Relaxed structures from a DFT study of these cases:
- MoO2Cl2 adsorbed on a full inhibitor layer of pivalic acid (bound by tBuCOOH + OH* → C5H9O2* + H2O; 3.6 per nm²) on amorphous Al2O3 with 7.2 OH per nm²
- the reaction [C5H9O2]* + MoO2Cl2 → Cl* + [C5H9O2]MoO2Cl* at a full inhibitor layer of pivalic acid (bound by tBuCOOH + OH* → C5H9O2* + H2O; 3.6 per nm²) on amorphous Al2O3 with 7.2 OH per nm²
- the reaction O-H* + MoO2Cl2 → O-MoO2Cl* + HCl at a full inhibitor layer of pivalic acid (bound by tBuCOOH + OH* → C5H9O2* + H2O; 3.6 per nm²) on amorphous Al2O3 with 7.2 OH per nm²
- MoO2Cl2 adsorbed on a full inhibitor layer of pivalic acid (bound by tBuCOOH + OH* → C5H9O2* + H2O; 3.6 per nm²), less one molecule per cell, on amorphous Al2O3 with 7.2 OH per nm²
- the reaction O-H* + MoO2Cl2 → O-MoO2Cl* + HCl at a full inhibitor layer of pivalic acid (bound by tBuCOOH + OH* → C5H9O2* + H2O; 3.6 per nm²), less one molecule per cell, on amorphous Al2O3 with 7.2 OH per nm²
- the reaction [C5H9O2]* + MoO2Cl2 → Cl* + [C5H9O2]MoO2Cl at a full inhibitor layer of pivalic acid (bound by tBuCOOH + OH* → C5H9O2* + H2O; 3.6 per nm²), less one molecule per cell, on amorphous Al2O3 with 7.2 OH per nm²

They can include metastable forms and reference structures, such as a clean host or a free molecule. Learned potentials proposed many of the starting structures, and made any amorphous part.

A molecule (C5ClH9MoO4), relaxed in r2SCAN+rVV10:
20
C5ClH9MoO4
C 1.859 0.331 0.745
C 0.73 -0.449 0.079
C 0.353 -1.686 0.913
C 1.126 -0.884 -1.341
C -0.501 0.401 -0.032
O -1.567 -0.027 -0.592
O -0.569 1.588 0.425
H 1.581 0.651 1.75
H 2.122 1.219 0.17
H 2.741 -0.307 0.817
H -0.457 -2.243 0.445
H 1.226 -2.336 0.99
H 0.049 -1.403 1.922
H 1.381 -0.022 -1.961
H 2.002 -1.53 -1.28
H 0.318 -1.433 -1.823
Mo -2.588 1.824 -0.207
O -2.296 3.227 -1.083
O -3.162 2.247 1.313
Cl -4.347 0.834 -1.249
